Relaxed point defects in Ca2Ta2O7 (Fd-3m)

Each is one defect in a periodic cell, named by the atoms that it adds and removes. Nearby atoms may have rearranged, and its site needn't be the most stable one. Unless it was free, the lattice is the bulk crystal's, which may come from another functional.

One interstitial Ag atom (AgCa16O56Ta16, charge +1), loosely relaxed in r2SCAN:
89
Lattice="0 10.4317 0 -10.4317 0 0 0 0 10.4317" pbc="T T T"
Ca -7.808 2.624 0.047
Ta -2.636 2.667 0.03
Ta -7.764 7.794 0.031
O -1.332 3.985 0.693
O -6.446 9.099 0.694
O -3.789 6.64 1.183
O -5.953 1.247 1.321
O -9.123 1.307 1.319
O -1.886 1.359 1.324
O -9.184 4.476 1.32
O -7.184 6.473 1.35
O -0.638 6.566 1.256
O -9.071 8.544 1.325
O -3.864 9.792 1.256
O -3.956 3.249 1.35
O -1.267 9.163 1.866
O -6.646 3.785 2.009
Ag -4.982 5.456 2.375
Ca -2.236 5.313 2.507
Ca -5.115 8.199 2.508
Ca -7.87 0.003 2.649
Ta -2.557 0.034 2.59
Ta -10.398 7.872 2.591
Ta -5.262 2.494 2.656
Ca -10.428 2.56 2.65
Ta -7.94 5.166 2.655
O -3.929 1.246 3.344
O -9.185 6.5 3.344
O -1.335 7.128 3.838
O -3.302 9.097 3.838
O -1.303 0.713 3.926
O -1.305 3.912 3.911
O -9.718 9.125 3.927
O -6.518 9.127 3.91
O -6.567 1.815 3.958
O -4.62 3.785 4.038
O -8.617 3.862 3.957
O -6.647 5.808 4.038
O -9.157 1.272 4.539
O -3.959 6.474 4.576
Ca -2.657 2.623 5.2
Ca -7.808 7.775 5.199
Ta -2.638 7.793 5.155
Ca -5.259 0.003 5.262
Ta -7.86 2.57 5.251
Ca -10.428 5.174 5.261
Ta -5.264 5.167 5.332
Ta -0.028 10.402 5.251
O -1.333 9.098 5.896
O -6.568 3.863 6.009
O -7.147 1.273 6.549
O -3.929 1.307 6.515
O -9.158 3.283 6.548
O -9.123 6.502 6.514
O -1.887 6.498 6.462
O -3.932 8.545 6.463
O -0.734 1.269 6.552
O -3.93 4.477 6.577
O -5.955 6.501 6.577
O -9.162 9.697 6.554
O -1.305 3.896 7.109
O -6.535 9.126 7.11
Ca -2.593 0.031 7.792
Ca -5.257 2.562 7.82
Ca -7.87 5.173 7.82
Ta -2.557 5.233 7.79
Ca -10.401 7.836 7.792
Ta -5.198 7.874 7.79
Ta -0.028 2.572 7.85
Ta -7.86 10.403 7.851
O -3.864 6.567 8.462
O -9.162 1.269 8.556
O -6.534 0.713 9.128
O -9.718 3.897 9.127
O -6.517 3.913 9.129
O -1.266 5.957 9.09
O -4.473 9.164 9.091
O -1.245 9.186 9.068
O -1.333 1.927 9.155
O -3.302 3.985 9.158
O -6.445 7.13 9.159
O -8.504 9.099 9.156
O -3.932 1.361 9.71
O -9.07 6.499 9.71
Ca -5.115 5.315 10.061
Ca -2.515 7.916 10.34
Ca -10.4 0.03 10.417
Ta -5.198 0.035 10.382
Ta -10.397 5.233 10.381

One interstitial Ag atom (AgCa16O56Ta16, charge +3), loosely relaxed in r2SCAN:
89
Lattice="0 10.4317 0 -10.4317 0 0 0 0 10.4317" pbc="T T T"
Ca -5.203 5.19 0.005
Ta -0.013 5.168 0.052
O -1.333 3.831 0.653
O -6.573 9.119 0.673
O -2.047 1.166 1.149
O -3.96 3.253 1.211
O -9.083 1.271 1.268
O -5.948 1.281 1.263
O -7.091 6.534 1.277
O -3.928 6.527 1.292
O -9.141 8.522 1.266
O -3.982 9.631 1.261
O -9.125 4.515 1.365
O -0.702 6.46 1.372
O -6.528 3.913 1.88
O -1.33 9.063 1.853
Ta -2.686 10.271 2.546
Ca -7.804 10.351 2.527
Ta -5.265 2.587 2.571
Ta -7.754 5.281 2.612
Ta -10.39 7.833 2.607
Ca -5.261 7.822 2.559
Ca -9.867 2.703 2.691
Ag -2.066 2.704 2.67
Ca -2.57 5.529 2.7
O -3.958 1.231 3.236
O -9.08 6.556 3.342
O -1.329 0.674 3.815
O -6.525 1.897 3.898
O -4.483 3.891 3.87
O -6.442 5.962 3.884
O -1.262 7.154 3.944
O -6.502 9.139 3.883
O -3.36 9.073 3.894
O -9.709 9.18 3.862
O -8.431 3.98 3.965
O -1.267 4.004 3.989
O -9.118 1.374 4.501
O -3.835 6.504 4.513
Ta -0.014 0.068 5.148
Ca -5.207 0.019 5.167
Ta -5.143 5.202 5.185
Ca -7.795 7.848 5.214
Ta -7.754 2.629 5.266
Ca -10.359 5.289 5.256
Ta -2.577 7.855 5.259
Ca -2.557 2.716 5.515
O -6.437 3.896 5.943
O -1.317 9.199 5.903
O -0.699 1.385 6.446
O -7.088 1.291 6.518
O -3.92 1.294 6.52
O -9.077 3.352 6.542
O -3.83 4.527 6.483
O -9.092 6.535 6.545
O -5.896 6.501 6.487
O -3.906 8.542 6.518
O -9.149 9.743 6.46
O -1.837 6.569 6.552
O -1.261 3.959 7.139
O -6.545 9.1 7.076
Ta -10.388 2.625 7.817
Ca -5.258 2.573 7.807
Ca -7.793 5.234 7.834
Ta -2.576 5.277 7.837
Ca -10.416 7.847 7.826
Ta -5.24 7.807 7.791
Ta -7.861 10.39 7.774
Ca -2.637 10.382 7.799
O -9.139 1.282 8.512
O -3.906 6.532 8.529
O -1.33 1.868 9.044
O -6.573 0.691 9.103
O -6.503 3.915 9.111
O -3.363 3.907 9.051
O -6.544 7.092 9.087
O -8.569 9.085 9.07
O -4.525 9.109 9.098
O -1.309 9.132 9.108
O -9.709 3.873 9.171
O -1.319 5.918 9.185
O -3.983 1.275 9.612
O -9.148 6.474 9.731
Ta -2.687 2.561 10.249
Ca -7.808 2.537 10.333
Ca -0.034 0.01 10.424
Ta -7.86 7.792 10.376
Ca -2.653 7.815 10.366
Ta -5.283 10.398 10.383

One interstitial Ag atom (AgCa16O56Ta16, charge -1), loosely relaxed in r2SCAN:
89
Lattice="0 10.4317 0 -10.4317 0 0 0 0 10.4317" pbc="T T T"
Ca -7.798 2.636 0.022
Ca -5.244 5.195 0.016
Ca -2.609 7.817 0.004
Ca -10.427 10.43 0.005
O -1.3 3.913 0.68
O -6.514 9.129 0.681
O -9.13 1.302 1.3
O -5.924 1.278 1.267
O -1.898 1.302 1.294
O -3.879 3.306 1.262
O -9.15 4.51 1.277
O -7.13 6.546 1.277
O -3.912 6.521 1.3
O -0.706 6.526 1.297
O -9.127 8.535 1.298
O -3.904 9.726 1.294
O -6.511 3.919 1.596
O -1.297 9.127 1.863
Ta -5.127 2.528 2.517
Ta -7.881 5.27 2.548
Ca -7.796 0.022 2.628
Ca -10.408 2.638 2.629
Ca -2.624 5.195 2.627
Ta -10.43 7.831 2.593
Ca -5.24 7.806 2.628
Ta -2.584 10.419 2.585
O -3.879 1.277 3.312
O -9.146 6.547 3.313
O -1.304 0.683 3.911
O -6.527 1.591 3.905
O -8.835 3.913 3.913
Ag -6.508 3.861 3.95
O -4.201 3.926 3.888
O -1.305 3.913 3.909
O -6.509 6.23 3.907
O -1.298 7.142 3.91
O -9.748 9.126 3.913
O -6.52 9.126 3.909
O -3.287 9.131 3.907
O -9.166 1.273 4.511
O -3.88 6.557 4.515
Ca -5.242 0.024 5.184
Ca -2.636 2.64 5.186
Ca -10.411 5.195 5.184
Ca -7.802 7.802 5.186
Ta -2.586 7.844 5.214
Ta -0.023 10.409 5.228
Ta -7.928 2.513 5.315
Ta -5.144 5.312 5.288
O -1.305 9.128 5.977
O -6.535 3.922 6.232
O -3.913 1.304 6.518
O -0.709 1.299 6.523
O -3.886 4.516 6.54
O -9.133 6.523 6.519
O -1.897 6.527 6.519
O -5.93 6.558 6.544
O -3.904 8.534 6.52
O -9.132 9.725 6.522
O -7.125 1.273 6.554
O -9.17 3.315 6.551
O -1.309 3.908 7.139
O -6.518 9.132 7.14
Ca -2.61 0.004 7.819
Ca -5.24 2.641 7.796
Ta -0.026 2.593 7.844
Ca -7.801 5.198 7.804
Ta -2.591 5.234 7.83
Ca -10.429 7.82 7.823
Ta -5.199 7.845 7.832
Ta -7.842 10.406 7.849
O -9.132 1.301 8.529
O -3.906 6.527 8.527
O -6.521 0.683 9.126
O -1.305 1.843 9.126
O -9.75 3.909 9.127
O -6.521 3.914 9.126
O -3.289 3.912 9.119
O -1.301 5.958 9.126
O -6.514 7.143 9.126
O -8.581 9.124 9.131
O -4.465 9.13 9.123
O -1.306 9.126 9.13
O -3.905 1.302 9.719
O -9.128 6.524 9.719
Ta -2.586 2.607 10.406
Ta -0.002 5.229 10.418
Ta -7.82 7.834 10.421
Ta -5.198 10.423 10.411

One interstitial Ag atom (AgCa16O56Ta16, atomic moments summing to 0.9 μB), loosely relaxed in r2SCAN:
89
Lattice="0 10.4317 0 -10.4317 0 0 0 0 10.4317" pbc="T T T"
Ca -7.805 2.632 0.019
Ca -5.239 5.201 0.018
Ca -2.606 7.82 0.001
Ca -10.426 10.43 0.005
O -1.301 3.912 0.677
O -6.515 9.129 0.678
O -9.128 1.304 1.302
O -5.928 1.28 1.264
O -1.903 1.305 1.299
O -3.883 3.308 1.261
O -9.151 4.509 1.276
O -7.129 6.546 1.277
O -3.911 6.522 1.3
O -0.703 6.521 1.301
O -9.125 8.531 1.301
O -3.911 9.731 1.301
O -6.515 3.92 1.669
O -1.299 9.126 1.853
Ta -5.104 2.5 2.494
Ta -7.906 5.293 2.524
Ca -7.803 0.016 2.623
Ca -10.412 2.632 2.622
Ca -2.622 5.2 2.623
Ca -5.238 7.805 2.623
Ta -0.006 7.839 2.59
Ta -2.576 10.41 2.582
O -3.879 1.277 3.314
O -9.148 6.547 3.313
O -1.305 0.68 3.911
O -6.529 1.644 3.9
O -8.768 3.915 3.909
O -4.261 3.928 3.89
O -1.302 3.914 3.908
O -6.513 6.153 3.905
O -1.299 7.145 3.91
O -9.751 9.126 3.913
O -6.519 9.123 3.909
O -3.284 9.132 3.908
Ag -6.497 3.863 3.952
O -9.167 1.275 4.508
O -3.883 6.559 4.513
Ca -5.237 0.02 5.19
Ca -2.63 2.634 5.191
Ca -10.412 5.201 5.19
Ca -7.807 7.804 5.19
Ta -2.58 7.852 5.219
Ta -0.03 10.403 5.23
Ta -7.947 2.492 5.333
Ta -5.116 5.333 5.318
O -1.305 9.129 5.985
O -6.535 3.926 6.175
O -3.914 1.306 6.516
O -0.704 1.303 6.519
O -9.169 3.316 6.547
O -3.884 4.511 6.542
O -9.13 6.522 6.518
O -1.902 6.523 6.516
O -5.931 6.561 6.543
O -3.908 8.53 6.518
O -9.128 9.73 6.517
O -7.122 1.274 6.551
O -1.309 3.909 7.141
O -6.519 9.131 7.142
Ca -2.611 0.003 7.819
Ca -5.237 2.634 7.801
Ca -7.806 5.202 7.807
Ta -2.581 5.239 7.839
Ca -10.429 7.82 7.824
Ta -5.195 7.854 7.84
Ta -0.032 2.591 7.85
Ta -7.844 10.4 7.855
O -9.128 1.305 8.524
O -3.911 6.522 8.523
O -6.521 0.68 9.125
O -1.305 1.836 9.125
O -9.752 3.909 9.127
O -6.52 3.915 9.129
O -3.286 3.912 9.12
O -1.301 5.969 9.127
O -6.515 7.146 9.125
O -8.588 9.125 9.13
O -4.456 9.13 9.124
O -1.305 9.128 9.129
O -3.909 1.304 9.723
O -9.125 6.521 9.723
Ta -2.58 2.603 10.4
Ta -0.009 5.233 10.411
Ta -7.825 7.841 10.414
Ta -5.196 10.415 10.402

One interstitial Al atom (AlCa16O56Ta16, charge +3), loosely relaxed in r2SCAN:
89
Lattice="0 10.4317 0 -10.4317 0 0 0 0 10.4317" pbc="T T T"
Ta -2.625 2.642 0.019
Ta -7.792 7.808 0.013
O -1.307 3.94 0.71
O -6.491 9.122 0.708
O -9.131 1.299 1.274
O -5.97 1.304 1.285
O -1.904 1.313 1.308
O -3.926 3.271 1.324
O -9.123 4.461 1.283
O -7.162 6.502 1.312
O -0.685 6.514 1.31
O -9.116 8.529 1.308
O -3.915 9.74 1.307
O -4.191 6.234 1.584
O -6.369 4.058 1.911
O -1.313 9.114 1.87
Ca -7.9 0.006 2.615
Ta -2.56 0.002 2.592
Ta -5.217 2.428 2.611
Ca -10.422 2.529 2.618
Ta -7.993 5.214 2.605
Al -5.173 5.241 2.569
Ca -2.251 5.212 2.612
Ta -10.421 7.868 2.596
Ca -5.22 8.169 2.614
O -3.893 1.301 3.362
O -9.118 6.541 3.36
O -4.517 4.056 3.765
O -6.362 5.911 3.755
O -1.293 0.7 3.904
O -6.522 1.928 3.915
O -8.501 3.911 3.911
O -1.222 3.874 3.948
O -1.303 7.114 3.886
O -9.729 9.139 3.905
O -3.314 9.12 3.882
O -6.555 9.208 3.947
O -9.134 1.299 4.503
O -3.923 6.502 4.554
Ca -2.545 2.577 5.246
Ta -2.621 7.806 5.183
Ca -7.858 7.895 5.249
Ta -0.02 10.413 5.238
Ca -5.226 0.006 5.293
Ta -7.863 2.572 5.253
Ca -10.425 5.206 5.293
Ta -5.216 5.216 5.387
O -6.524 3.914 5.893
O -1.31 9.121 5.918
O -7.113 1.301 6.526
O -3.884 1.299 6.523
O -0.715 1.304 6.519
O -9.135 3.32 6.524
O -3.894 4.462 6.518
O -9.132 6.549 6.522
O -5.971 6.542 6.512
O -1.902 6.516 6.512
O -3.915 8.529 6.507
O -9.127 9.718 6.518
O -1.295 3.918 7.122
O -6.513 9.141 7.12
Ca -2.579 0.008 7.816
Ca -5.225 2.531 7.816
Ta -0.023 2.585 7.845
Ca -7.903 5.207 7.814
Ta -2.564 5.229 7.818
Ca -10.425 7.852 7.816
Ta -5.203 7.871 7.814
Ta -7.847 10.414 7.843
O -9.128 1.306 8.538
O -3.919 6.516 8.51
O -6.558 3.876 9.044
O -6.513 0.701 9.117
O -1.313 1.908 9.135
O -9.731 3.919 9.116
O -3.319 3.941 9.134
O -1.318 5.952 9.142
O -6.493 7.116 9.127
O -8.527 9.122 9.134
O -4.478 9.116 9.137
O -1.339 9.093 9.163
O -3.917 1.315 9.729
O -9.12 6.517 9.724
Ca -5.226 5.215 10.077
Ca -10.424 0.007 10.402
Ta -5.202 0.004 10.386
Ca -7.855 2.577 10.366
Ta -10.425 5.229 10.386
Ca -2.583 7.846 10.409

One interstitial Al atom (AlCa16O56Ta16, charge +1), loosely relaxed in r2SCAN:
89
Lattice="0 10.4317 0 -10.4317 0 0 0 0 10.4317" pbc="T T T"
Ta -0.112 5.104 0.051
O -6.56 9.087 0.713
O -1.398 3.818 0.918
O -9.045 1.239 1.244
O -3.976 6.603 1.244
O -5.889 1.287 1.316
O -1.876 1.401 1.324
O -3.815 3.34 1.324
O -9.144 4.448 1.321
O -7.128 6.508 1.295
O -0.768 6.504 1.321
O -9.14 8.52 1.295
O -3.929 9.759 1.316
O -6.534 3.9 1.837
O -1.316 9.114 1.837
Al -2.385 2.831 2.344
Ta -5.303 2.619 2.566
Ta -7.841 5.223 2.586
Ta -10.425 7.807 2.586
Ca -5.332 7.843 2.554
Ca -7.805 10.316 2.554
Ta -2.597 10.345 2.566
Ca -10.015 2.547 2.655
Ca -2.668 5.633 2.655
O -3.588 1.628 3.209
O -9.207 6.441 3.315
O -1.542 3.674 3.608
O -1.185 0.67 3.792
O -4.546 4.032 3.792
O -8.486 3.867 3.901
O -6.567 5.944 3.894
O -1.349 7.163 3.901
O -9.704 9.081 3.894
O -6.531 9.117 3.934
O -6.374 1.876 3.974
O -3.34 9.274 3.974
O -9.012 1.268 4.46
O -3.948 6.636 4.46
Ta -10.404 0.026 5.152
Ta -7.745 2.602 5.25
Ca -10.422 5.227 5.203
Ta -5.19 5.244 5.152
Ca -7.83 7.818 5.226
Ta -2.614 7.903 5.25
Ca -5.274 10.373 5.311
Ca -2.615 2.601 5.403
O -6.469 3.92 5.908
O -1.296 9.179 5.908
O -0.693 1.36 6.401
O -3.856 4.523 6.401
O -7.086 1.287 6.533
O -3.932 1.284 6.545
O -9.06 3.335 6.503
O -9.175 6.473 6.475
O -5.932 6.523 6.495
O -1.881 6.588 6.503
O -3.929 8.562 6.533
O -9.126 9.716 6.495
O -1.255 3.961 7.003
O -6.527 9.121 7.092
Ta -10.394 2.619 7.757
Ca -5.278 2.594 7.798
Ca -7.818 5.234 7.809
Ta -2.597 5.254 7.757
Ca -10.414 7.831 7.809
Ta -5.25 7.796 7.815
Ta -7.852 10.398 7.816
Ca -2.622 10.37 7.799
O -9.128 1.299 8.477
O -3.917 6.52 8.477
O -1.289 1.822 9.016
O -3.394 3.927 9.017
O -6.577 0.708 9.14
O -6.534 3.922 9.101
O -6.565 7.081 9.092
O -8.567 9.083 9.092
O -4.508 9.071 9.14
O -1.294 9.114 9.101
O -9.812 3.843 9.163
O -1.373 5.835 9.163
O -3.949 1.266 9.726
O -9.185 6.463 9.769
Ta -2.631 2.584 10.128
Ca -7.834 2.586 10.339
Ca -2.629 7.814 10.338
Ca -5.226 5.225 10.392
Ta -7.893 7.755 10.398
Ca -10.422 10.422 10.392
Ta -5.272 10.376 10.396

One interstitial Al atom (AlCa16O56Ta16, charge +2, atomic moments summing to 0.8 μB), loosely relaxed in r2SCAN:
89
Lattice="0 10.4317 0 -10.4317 0 0 0 0 10.4317" pbc="T T T"
Ta -0.099 5.117 0.052
O -6.56 9.088 0.716
O -1.399 3.816 0.857
O -9.041 1.242 1.247
O -3.974 6.607 1.247
O -5.886 1.285 1.317
O -1.891 1.397 1.311
O -3.819 3.325 1.311
O -9.15 4.452 1.328
O -7.134 6.506 1.294
O -0.764 6.498 1.328
O -9.142 8.514 1.294
O -3.932 9.762 1.318
O -6.525 3.908 1.842
O -1.308 9.123 1.842
Al -2.391 2.824 2.337
Ta -5.306 2.621 2.567
Ta -7.838 5.228 2.591
Ta -10.42 7.81 2.59
Ca -5.329 7.839 2.562
Ca -7.809 10.319 2.562
Ta -2.594 10.341 2.567
Ca -10.014 2.547 2.656
Ca -2.669 5.634 2.656
O -3.599 1.617 3.202
O -9.189 6.459 3.312
O -1.541 3.675 3.582
O -1.198 0.675 3.798
O -4.542 4.018 3.798
O -8.482 3.874 3.903
O -6.556 5.939 3.893
O -1.342 7.166 3.903
O -9.709 9.092 3.893
O -6.527 9.12 3.935
O -6.39 1.877 3.963
O -3.339 9.258 3.963
O -9.027 1.281 4.475
O -3.935 6.621 4.475
Ta -10.407 0.026 5.154
Ta -7.746 2.601 5.249
Ca -10.415 5.233 5.212
Ta -5.19 5.241 5.154
Ca -7.827 7.821 5.222
Ta -2.615 7.903 5.25
Ca -5.273 10.375 5.31
Ca -2.618 2.598 5.398
O -6.466 3.915 5.906
O -1.302 9.182 5.906
O -0.688 1.361 6.41
O -3.855 4.528 6.41
O -7.095 1.294 6.54
O -3.931 1.285 6.54
O -9.069 3.339 6.501
O -9.169 6.479 6.476
O -5.932 6.522 6.495
O -1.877 6.578 6.5
O -3.921 8.553 6.54
O -9.126 9.716 6.495
O -1.268 3.948 7.028
O -6.525 9.123 7.106
Ta -10.388 2.623 7.757
Ca -5.282 2.593 7.793
Ca -7.813 5.233 7.807
Ta -2.593 5.26 7.757
Ca -10.415 7.835 7.807
Ta -5.25 7.792 7.813
Ta -7.856 10.397 7.813
Ca -2.623 10.366 7.794
O -9.133 1.299 8.483
O -3.917 6.514 8.484
O -1.299 1.828 9.011
O -3.388 3.917 9.011
O -6.57 0.701 9.143
O -6.531 3.923 9.1
O -6.559 7.084 9.101
O -8.564 9.088 9.101
O -4.515 9.078 9.143
O -1.293 9.117 9.1
O -9.808 3.854 9.158
O -1.362 5.839 9.158
O -3.957 1.258 9.709
O -9.184 6.463 9.778
Ta -2.65 2.565 10.116
Ca -7.83 2.589 10.34
Ca -2.627 7.819 10.339
Ca -5.227 5.229 10.396
Ta -7.892 7.756 10.396
Ca -10.419 10.42 10.396
Ta -5.284 10.363 10.401

One interstitial P atom (Ca16O56PTa16, charge -3), loosely relaxed in r2SCAN:
89
Lattice="0 10.4317 0 -10.4317 0 0 0 0 10.4317" pbc="T T T"
Ta -5.202 0.054 0.023
Ta -10.377 5.23 0.02
Ca -2.607 7.823 0.001
Ca -0.044 10.385 0.049
O -1.299 3.906 0.729
O -6.524 9.13 0.732
O -1.844 1.25 1.255
O -9.146 1.281 1.253
O -5.83 1.255 1.345
O -3.867 3.103 1.271
O -9.173 4.595 1.338
O -0.805 6.539 1.281
O -7.327 6.555 1.261
O -9.179 8.583 1.258
O -3.889 9.626 1.283
O -4.068 6.361 1.46
O -6.934 3.493 1.733
O -1.325 9.103 1.919
P -5.082 5.348 2.473
Ca -7.759 0.136 2.587
Ta -2.629 0.053 2.592
Ca -10.294 2.668 2.583
Ca -2.303 5.193 2.622
Ta -10.378 7.799 2.595
Ca -5.23 8.127 2.628
Ta -5.272 2.878 2.667
Ta -7.551 5.155 2.665
O -3.945 1.257 3.231
O -9.175 6.478 3.223
O -1.309 0.704 3.917
O -6.524 1.834 3.92
O -8.598 3.904 3.917
O -1.207 3.884 3.934
O -1.301 7.091 3.917
O -9.724 9.116 3.919
O -3.335 9.13 3.917
O -6.543 9.222 3.937
O -4.341 3.498 4.328
O -6.936 6.092 4.325
O -9.119 1.309 4.493
O -3.875 6.562 4.719
Ta -5.274 5.159 4.944
Ta -10.413 0.015 5.197
Ca -5.196 0.134 5.156
Ta -7.763 2.668 5.154
Ca -10.297 5.236 5.152
Ta -2.589 7.841 5.218
Ca -2.495 2.553 5.258
Ca -7.868 7.936 5.269
O -1.275 9.154 5.949
O -6.529 3.907 5.988
O -7.103 1.313 6.514
O -3.862 1.283 6.54
O -0.682 1.32 6.5
O -9.123 3.329 6.51
O -9.148 6.568 6.537
O -9.11 9.75 6.503
O -3.953 4.602 6.568
O -5.837 6.487 6.565
O -1.847 6.566 6.571
O -3.864 8.587 6.571
O -1.315 3.904 7.116
O -6.524 9.124 7.117
Ca -5.192 2.674 7.684
Ca -7.764 5.238 7.686
Ta -7.806 0.018 7.808
Ta -10.417 2.625 7.805
Ta -2.631 5.229 7.768
Ta -5.202 7.804 7.768
Ca -0.044 7.773 7.864
Ca -2.658 10.389 7.871
O -9.112 1.322 8.504
O -3.891 6.543 8.628
O -6.545 3.888 9.028
O -6.527 0.707 9.138
O -1.278 1.874 9.099
O -9.727 3.906 9.132
O -3.339 3.908 9.126
O -1.327 5.904 9.149
O -6.524 7.096 9.123
O -4.527 9.107 9.15
O -8.557 9.156 9.101
O -1.348 9.081 9.171
O -3.867 1.253 9.671
O -9.179 6.567 9.668
Ca -5.238 5.204 10.125
Ca -7.875 2.563 10.318
Ta -2.589 2.605 10.414
Ta -7.826 7.843 10.412

One interstitial P atom (Ca16O56PTa16, charge -1), loosely relaxed in r2SCAN:
89
Lattice="0 10.4317 0 -10.4317 0 0 0 0 10.4317" pbc="T T T"
Ca -0.03 0.028 0.001
Ca -2.613 7.928 0.013
Ta -2.65 2.643 0.182
O -1.559 4.3 0.476
O -6.526 9.12 0.665
O -2.08 0.86 0.847
O -8.918 1.178 1.154
O -5.982 1.277 1.247
O -4.22 3.366 1.166
O -3.929 6.562 1.243
O -0.73 6.686 1.227
O -7.108 6.53 1.284
O -9.112 8.539 1.288
O -3.999 9.694 1.344
O -9.266 4.651 1.417
O -6.773 3.844 1.932
O -1.323 9.208 2.036
P -1.607 2.446 2.428
Ca -2.622 5.372 2.506
Ca -7.711 10.262 2.478
Ta -2.659 0.199 2.628
Ca -9.473 2.619 2.596
Ta -5.386 2.595 2.572
Ca -5.144 7.871 2.615
Ta -0.031 7.925 2.59
Ta -7.83 5.355 2.659
O -4.232 1.176 3.345
O -9.114 6.638 3.362
O -1.474 3.644 3.628
O -6.775 1.946 3.821
O -4.582 3.872 3.851
O -6.481 5.954 3.9
O -1.286 7.051 3.869
O -6.514 9.082 3.922
O -3.339 9.087 3.902
O -9.716 9.227 3.896
O -8.526 4.091 4.071
O -1.571 0.493 4.29
O -3.879 6.478 4.44
O -9.271 1.434 4.629
Ta -5.139 5.198 5.188
Ca -0.009 5.244 5.23
Ca -7.844 7.842 5.225
Ta -2.573 7.851 5.176
Ca -5.189 10.349 5.223
Ta -0.032 0.005 5.264
Ta -7.833 2.67 5.328
Ca -2.614 2.518 5.363
O -6.481 3.912 5.933
O -1.224 8.979 6.006
O -1.954 6.424 6.41
O -7.108 1.299 6.504
O -3.928 1.255 6.546
O -3.877 4.453 6.463
O -9.161 6.491 6.475
O -5.891 6.504 6.489
O -3.898 8.511 6.494
O -9.109 9.688 6.525
O -9.116 3.381 6.615
O -0.728 1.247 6.668
O -1.287 3.885 7.032
O -6.505 9.113 7.089
Ca -7.845 5.239 7.826
Ta -2.57 5.195 7.84
Ca -10.426 7.83 7.816
Ta -5.192 7.804 7.786
Ta -7.814 10.41 7.807
Ca -2.615 0.013 7.901
Ca -5.141 2.629 7.85
Ta -0.029 2.611 7.906
O -9.104 1.312 8.512
O -3.903 6.506 8.493
O -1.222 6.023 8.961
O -6.521 0.683 9.093
O -6.506 3.941 9.063
O -3.335 3.917 9.075
O -6.505 7.115 9.098
O -8.527 9.124 9.104
O -4.472 9.118 9.101
O -1.275 9.135 9.12
O -1.309 2.05 9.2
O -9.709 3.918 9.205
O -3.992 1.362 9.679
O -9.109 6.546 9.669
Ca -7.709 2.494 10.236
Ca -5.18 5.242 10.326
Ta -5.154 0.003 10.415
Ta -0.029 5.282 10.423
Ta -7.815 7.829 10.395

One interstitial P atom (Ca16O56PTa16, charge +1), loosely relaxed in r2SCAN:
89
Lattice="0 10.4317 0 -10.4317 0 0 0 0 10.4317" pbc="T T T"
Ta -7.815 7.791 0.027
Ta -5.218 10.416 0.034
Ca -7.332 2.713 0.133
Ca -0.08 9.789 0.12
O -1.318 3.919 0.707
O -6.513 9.122 0.746
O -8.775 0.989 1
O -1.987 1.3 1.294
O -3.902 3.326 1.327
O -9.077 4.586 1.272
O -7.074 6.498 1.305
O -3.914 6.518 1.332
O -0.686 6.496 1.308
O -3.889 9.704 1.296
O -5.837 1.297 1.373
O -9.089 8.427 1.405
O -6.465 3.902 1.96
O -1.291 9.068 1.971
Ta -7.793 5.198 2.612
Ca -2.611 5.207 2.587
Ca -5.196 7.797 2.65
Ta -2.581 10.419 2.595
Ta -5.126 2.603 2.683
Ca -0.048 2.64 2.691
Ta -0.006 7.695 2.671
Ca -7.743 10.311 2.683
O -3.853 1.307 3.38
O -9.132 6.447 3.395
O -1.237 0.715 3.844
O -8.536 3.834 3.826
O -1.291 3.896 3.886
O -6.528 5.948 3.922
O -3.332 9.14 3.915
O -6.46 1.865 3.959
O -4.471 3.929 3.964
O -1.329 7.064 3.96
O -9.696 9.057 3.963
O -6.483 9.097 3.969
O -9.08 1.247 4.425
O -3.937 6.541 4.52
Ca -5.173 0.003 5.217
Ta -7.821 2.586 5.186
Ca -2.648 2.641 5.21
Ta -5.238 5.244 5.242
Ca -0.028 5.245 5.208
Ca -7.822 7.783 5.217
Ta -2.648 7.852 5.226
Ta -10.411 10.406 5.182
O -6.558 3.929 5.888
O -1.322 9.153 5.89
O -0.716 1.35 6.422
O -9.191 3.326 6.389
O -3.932 1.341 6.513
O -9.161 6.539 6.503
O -5.97 6.576 6.51
O -3.971 8.575 6.506
O -7.223 1.368 6.609
O -3.993 4.555 6.577
O -1.952 6.595 6.571
O -9.195 9.831 6.616
O -1.413 4.005 6.972
O -6.596 9.195 7.196
Ta -0.133 2.739 7.651
Ca -2.628 0.066 7.826
Ca -5.217 2.672 7.774
Ca -7.878 5.245 7.815
Ca -0.079 7.801 7.753
Ta -5.267 7.878 7.81
Ta -7.865 0.046 7.915
Ta -2.659 5.283 7.872
O -3.968 6.58 8.551
O -9.241 1.439 8.73
O -9.843 4.14 8.84
O -1.475 2.076 8.914
O -6.469 4.011 9.08
O -6.542 7.138 9.124
O -1.423 9.046 9.056
O -4.539 9.157 9.122
O -6.555 0.76 9.203
O -3.371 3.983 9.16
O -1.372 5.947 9.166
O -8.566 9.163 9.212
O -3.945 1.323 9.729
O -9.153 6.557 9.746
P -9.764 1.783 10.414
Ta -2.638 2.617 10.404
Ta -10.414 5.156 10.396
Ca -5.186 5.308 10.393
Ca -2.718 7.774 10.379
